Relaxed surfaces of Sc5Se7 (C2/m)

Miller indices refer to the conventional cell with roughly a = 12.6 Å, b = 3.8 Å, c = 11.7 Å, beta = 104.0°. A slab's termination, or an adsorbate's site, needn't be the most stable one. Unless it was free, the lattice is the bulk crystal's, which may come from another functional.

A (001) slab (5 Sc and 7 Se atoms), relaxed in RPBE with the first 4 atoms held:
12
Lattice="3.7911 0 0 -1.8955 6.3968 0 0 0 24.8241" pbc="T T F"
Se 1.896 5.274 10.473
Se 1.896 2.076 12.083
Sc 0 0.241 12.867
Se 0 4.971 13.746
Se 0 4.95 7.13
Sc 0 0.083 8.137
Se 1.896 2 8.361
Sc 0 3.611 9.415
Sc 1.896 3.157 14.597
Se 0 1.404 15.5
Sc 0 5.936 16.181
Se 1.896 4.376 17.091

A (001) slab (5 Sc and 7 Se atoms), relaxed in RPBE with the first 7 atoms held:
12
Lattice="3.7911 0 0 -1.8955 6.3968 0 0 0 24.8241" pbc="T T F"
Se 1.896 4.376 6.483
Sc 0 5.936 7.393
Se 0 1.404 8.074
Sc 1.896 3.157 8.977
Se 0 4.971 9.828
Sc 0 0.241 10.707
Se 1.896 2.076 11.491
Se 1.896 5.368 13.232
Sc 0 3.763 14.344
Se 1.896 2.108 15.294
Sc 0 0.211 15.557
Se 0 5.094 16.608

A (001) slab with N added as an adsorbate (1 N, 10 Sc and 14 Se atoms), relaxed in RPBE with the first 16 atoms held:
25
Lattice="1.8955 6.3968 0 -7.5821 0 0 0 0 24.8241" pbc="T T F"
Se -3.791 4.95 5.88
Se 0 4.95 5.88
Sc -3.791 0.083 6.887
Sc 0 0.083 6.887
Se -5.687 2 7.111
Se -1.896 2 7.111
Sc -3.791 3.611 8.165
Sc 0 3.611 8.165
Se -5.687 5.274 9.223
Se -1.896 5.274 9.223
Se -5.687 2.076 10.833
Se -1.896 2.076 10.833
Sc -3.791 0.241 11.617
Sc 0 0.241 11.617
Se -3.791 4.971 12.496
Se 0 4.971 12.496
Sc -5.717 3.131 13.355
Sc -1.871 3.25 13.448
Se -0.01 1.332 14.235
Se -3.781 1.416 14.198
N -1.893 4.529 15.092
Sc -3.615 5.8 15.059
Sc -0.172 5.798 15.061
Se -5.686 4.316 15.81
Se -1.894 5.051 16.943

A (001) slab with N added as an adsorbate (1 N, 10 Sc and 14 Se atoms), relaxed in RPBE with the first 14 atoms held:
25
Lattice="1.8955 6.3968 0 -7.5821 0 0 0 0 24.8241" pbc="T T F"
Se -5.687 4.376 6.483
Se -1.896 4.376 6.483
Sc -3.791 5.936 7.393
Sc 0 5.936 7.393
Se -3.791 1.404 8.074
Se 0 1.404 8.074
Sc -5.687 3.157 8.977
Sc -1.896 3.157 8.977
Se -3.791 4.971 9.828
Se 0 4.971 9.828
Sc -3.791 0.241 10.707
Sc 0 0.241 10.707
Se -5.687 2.076 11.491
Se -1.896 2.076 11.491
Se -5.646 5.632 13.253
Se -1.936 5.613 13.253
Sc 0.034 4.218 14.509
Sc -3.842 4.104 14.555
Se -1.887 2.43 15.096
Se -5.705 2.387 15.363
Sc -3.621 0.458 15.756
Sc -0.166 0.472 15.783
N 0.006 5.599 15.938
Se -3.785 5.441 16.751
Se -0.003 6.219 17.74

A (001) slab (10 Sc and 14 Se atoms), relaxed in RPBE with the first 16 atoms held:
24
Lattice="1.8955 6.3968 0 -7.5821 0 0 0 0 24.8241" pbc="T T F"
Se -3.791 4.95 5.88
Se 0 4.95 5.88
Sc -3.791 0.083 6.887
Sc 0 0.083 6.887
Se -5.687 2 7.111
Se -1.896 2 7.111
Sc -3.791 3.611 8.165
Sc 0 3.611 8.165
Se -5.687 5.274 9.223
Se -1.896 5.274 9.223
Se -5.687 2.076 10.833
Se -1.896 2.076 10.833
Sc -3.791 0.241 11.617
Sc 0 0.241 11.617
Se -3.791 4.971 12.496
Se 0 4.971 12.496
Sc -5.685 3.159 13.351
Sc -1.895 3.158 13.352
Se 0.001 1.408 14.249
Se -3.791 1.408 14.25
Sc -3.791 5.941 14.934
Sc 0.002 5.941 14.934
Se -5.687 4.388 15.848
Se -1.895 4.389 15.847

A (001) slab with H added as an adsorbate (1 H, 10 Sc and 14 Se atoms), relaxed in RPBE with the first 16 atoms held:
25
Lattice="1.8955 6.3968 0 -7.5821 0 0 0 0 24.8241" pbc="T T F"
Se -3.791 4.95 5.88
Se 0 4.95 5.88
Sc -3.791 0.083 6.887
Sc 0 0.083 6.887
Se -5.687 2 7.111
Se -1.896 2 7.111
Sc -3.791 3.611 8.165
Sc 0 3.611 8.165
Se -5.687 5.274 9.223
Se -1.896 5.274 9.223
Se -5.687 2.076 10.833
Se -1.896 2.076 10.833
Sc -3.791 0.241 11.617
Sc 0 0.241 11.617
Se -3.791 4.971 12.496
Se 0 4.971 12.496
Sc -1.918 3.153 13.347
Sc -5.665 3.159 13.353
Se -3.776 1.383 14.177
Se -0.017 1.381 14.156
Sc 0.005 5.912 14.973
Sc -3.797 5.979 15.255
Se -5.743 4.29 15.804
Se -1.839 4.298 15.809
H -5.684 0.717 16.682

A (001) slab with H added as an adsorbate (1 H, 10 Sc and 14 Se atoms), relaxed in RPBE with the first 14 atoms held:
25
Lattice="1.8955 6.3968 0 -7.5821 0 0 0 0 24.8241" pbc="T T F"
Se -5.687 4.376 6.483
Se -1.896 4.376 6.483
Sc -3.791 5.936 7.393
Sc 0 5.936 7.393
Se -3.791 1.404 8.074
Se 0 1.404 8.074
Sc -5.687 3.157 8.977
Sc -1.896 3.157 8.977
Se -3.791 4.971 9.828
Se 0 4.971 9.828
Sc -3.791 0.241 10.707
Sc 0 0.241 10.707
Se -5.687 2.076 11.491
Se -1.896 2.076 11.491
Se -1.906 5.673 13.202
Se -5.678 5.563 13.411
Sc -3.645 4.234 14.779
Sc -0.149 4.258 14.798
Se -1.912 2.248 14.943
Se -5.669 2.52 15.467
H -1.892 4.842 15.561
Sc -3.82 0.438 15.713
Sc 0.051 0.619 15.67
Se -3.891 5.609 16.995
Se 0.096 5.708 16.995

A (001) slab with H added as an adsorbate (1 H, 10 Sc and 14 Se atoms), relaxed in RPBE with the first 16 atoms held:
25
Lattice="1.8955 6.3968 0 -7.5821 0 0 0 0 24.8241" pbc="T T F"
Se -3.791 4.95 5.88
Se 0 4.95 5.88
Sc -3.791 0.083 6.887
Sc 0 0.083 6.887
Se -5.687 2 7.111
Se -1.896 2 7.111
Sc -3.791 3.611 8.165
Sc 0 3.611 8.165
Se -5.687 5.274 9.223
Se -1.896 5.274 9.223
Se -5.687 2.076 10.833
Se -1.896 2.076 10.833
Sc -3.791 0.241 11.617
Sc 0 0.241 11.617
Se -3.791 4.971 12.496
Se 0 4.971 12.496
Sc -5.651 3.129 13.269
Sc -1.931 3.185 13.38
Se -0.019 1.422 13.997
Se -3.766 1.315 14.189
Sc 0.228 5.914 15.143
Sc -4.041 5.931 15.166
Se -5.688 3.955 15.735
Se -1.906 4.455 15.842
H -0.006 0.118 16.237

A (001) slab (10 Sc and 14 Se atoms), relaxed in RPBE with the first 14 atoms held:
24
Lattice="1.8955 6.3968 0 -7.5821 0 0 0 0 24.8241" pbc="T T F"
Se -5.687 4.376 6.483
Se -1.896 4.376 6.483
Sc -3.791 5.936 7.393
Sc 0 5.936 7.393
Se -3.791 1.404 8.074
Se 0 1.404 8.074
Sc -5.687 3.157 8.977
Sc -1.896 3.157 8.977
Se -3.791 4.971 9.828
Se 0 4.971 9.828
Sc -3.791 0.241 10.707
Sc 0 0.241 10.707
Se -5.687 2.076 11.491
Se -1.896 2.076 11.491
Se -5.689 5.384 13.24
Se -1.897 5.384 13.24
Sc -3.793 3.786 14.361
Sc -0.002 3.786 14.362
Se -5.689 2.129 15.307
Se -1.898 2.128 15.304
Sc -3.793 0.234 15.564
Sc -0.002 0.234 15.564
Se -3.793 5.118 16.622
Se -0.002 5.119 16.622

A (001) slab with OH added as an adsorbate (1 H, 1 O, 10 Sc and 14 Se atoms), relaxed in RPBE with the first 16 atoms held:
26
Lattice="1.8955 6.3968 0 -7.5821 0 0 0 0 24.8241" pbc="T T F"
Se -3.791 4.95 5.88
Se 0 4.95 5.88
Sc -3.791 0.083 6.887
Sc 0 0.083 6.887
Se -5.687 2 7.111
Se -1.896 2 7.111
Sc -3.791 3.611 8.165
Sc 0 3.611 8.165
Se -5.687 5.274 9.223
Se -1.896 5.274 9.223
Se -5.687 2.076 10.833
Se -1.896 2.076 10.833
Sc -3.791 0.241 11.617
Sc 0 0.241 11.617
Se -3.791 4.971 12.496
Se 0 4.971 12.496
Sc -5.657 3.171 13.341
Sc -1.925 3.171 13.348
Se -0.016 1.378 14.146
Se -3.778 1.385 14.17
Sc 0.002 5.907 14.965
Sc -3.798 6.08 15.418
Se -5.749 4.288 15.8
Se -1.836 4.298 15.803
O -5.706 0.632 17.02
H -5.736 1.489 17.466

A (001) slab with Sc2Se3 beyond the crystal's formula (7 Sc and 10 Se atoms), relaxed in r2SCAN:
17
Lattice="3.7436 0 0 -1.8718 6.3124 0 0 0 29.4712" pbc="T T F"
Se 1.872 4.741 7.534
Sc 0 3.199 8.457
Se 1.872 1.351 8.869
Sc 1.872 6.058 9.861
Se 0 4.31 10.84
Se 0 1.082 12.272
Sc 1.872 3.017 12.682
Se 0 4.455 14.197
Sc 0 0 14.736
Se 1.872 1.857 15.274
Sc 0 3.295 16.789
Se 1.872 5.23 17.199
Se 1.872 2.003 18.631
Sc 0 0.255 19.611
Se 0 4.962 20.602
Sc 1.872 3.113 21.015
Se 0 1.572 21.937

A (001) slab with Sc4Se5 beyond the crystal's formula (9 Sc and 12 Se atoms), relaxed in r2SCAN:
21
Lattice="3.7436 0 0 -1.8718 6.3124 0 0 0 33.3018" pbc="T T F"
Se 0 1.937 7.691
Sc 1.872 0.428 8.659
Se 1.872 4.892 9.299
Sc 0 3.123 10.097
Se 1.872 1.453 11.074
Sc 1.872 5.992 11.871
Se 0 4.22 12.648
Se 0 1.088 14.21
Sc 1.872 3.025 14.621
Se 0 4.463 16.082
Sc 0 0 16.651
Se 1.872 1.849 17.22
Sc 0 3.287 18.68
Se 1.872 5.225 19.092
Se 1.872 2.092 20.654
Sc 0 0.32 21.431
Se 0 4.859 22.228
Sc 1.872 3.189 23.205
Se 0 1.421 24.003
Sc 0 5.884 24.643
Se 1.872 4.375 25.611

A (001) slab with ScSe beyond the crystal's formula (16 Sc and 22 Se atoms), relaxed in r2SCAN:
38
Lattice="3.7436 0 0 0 12.6248 0 0 0 33.3018" pbc="T T F"
Se 1.872 8.122 7.691
Sc 0 6.628 8.675
Se 1.872 4.743 9.296
Se 0 11.194 9.362
Sc 1.872 9.528 9.988
Sc 0 3.161 10.422
Se 1.872 1.381 10.82
Se 0 7.744 11.032
Sc 0 12.329 11.752
Sc 1.872 5.994 11.889
Se 1.872 10.548 12.626
Se 0 4.27 12.778
Se 0 1.069 14.198
Se 1.872 7.409 14.198
Sc 0 9.368 14.529
Sc 1.872 2.978 14.677
Se 0 4.443 16.144
Se 1.872 10.787 16.052
Sc 0 0 16.651
Sc 1.872 6.312 16.651
Se 1.872 1.838 17.25
Se 0 8.182 17.158
Sc 1.872 9.647 18.625
Sc 0 3.257 18.773
Se 1.872 5.216 19.104
Se 0 11.556 19.104
Se 0 8.354 20.524
Se 1.872 2.077 20.676
Sc 1.872 6.63 21.413
Sc 0 0.296 21.55
Se 0 4.881 22.27
Se 1.872 11.244 22.482
Sc 0 9.464 22.88
Sc 1.872 3.097 23.314
Se 0 1.431 23.94
Se 1.872 7.882 24.006
Sc 0 5.997 24.627
Se 1.872 4.503 25.611

A (001) slab with Sc4Se6 beyond the crystal's formula (14 Sc and 20 Se atoms), relaxed in r2SCAN:
34
Lattice="3.7436 0 0 0 12.6248 0 0 0 31.0271" pbc="T T F"
Se 0 1.806 7.262
Sc 1.872 3.37 8.15
Se 0 5.311 8.472
Se 1.872 11.373 8.772
Sc 0 0.391 9.545
Sc 1.872 6.621 9.91
Se 0 8.418 10.333
Se 1.872 2.257 10.516
Sc 1.872 10.201 11.057
Se 0 11.838 12.052
Se 1.872 5.32 12.197
Sc 0 3.321 12.326
Se 1.872 2.069 13.902
Se 0 8.349 13.98
Sc 1.872 6.645 14.6
Sc 0 0.224 14.652
Se 0 4.889 15.514
Se 1.872 11.201 15.514
Sc 1.872 3.133 16.427
Sc 0 9.554 16.375
Se 0 1.429 17.047
Se 1.872 7.709 17.125
Sc 0 6.457 18.701
Se 1.872 4.458 18.83
Se 0 10.565 18.975
Sc 1.872 12.201 19.97
Se 1.872 7.521 20.511
Se 0 1.36 20.694
Sc 1.872 3.157 21.117
Sc 0 9.387 21.482
Se 1.872 11.03 22.255
Se 0 4.467 22.555
Sc 1.872 6.408 22.877
Se 0 7.972 23.765

A (001) slab with Sc3Se4 beyond the crystal's formula (8 Sc and 11 Se atoms), relaxed in r2SCAN:
19
Lattice="3.7436 0 0 -1.8718 6.3124 0 0 0 31.0271" pbc="T T F"
Se 0 1.487 7.339
Sc 1.872 3.06 8.231
Se 0 4.86 8.797
Sc 0 0.209 9.694
Se 1.872 1.979 10.619
Sc 0 3.284 12.237
Se 1.872 5.268 12.165
Se 1.872 2.083 13.955
Sc 0 0.195 14.563
Se 0 4.889 15.514
Sc 1.872 3.27 16.464
Se 0 1.382 17.072
Sc 1.872 0.181 18.79
Se 1.872 4.51 18.863
Se 0 1.487 20.408
Sc 1.872 3.257 21.333
Se 0 4.918 22.23
Sc 0 0.405 22.797
Se 1.872 1.978 23.688
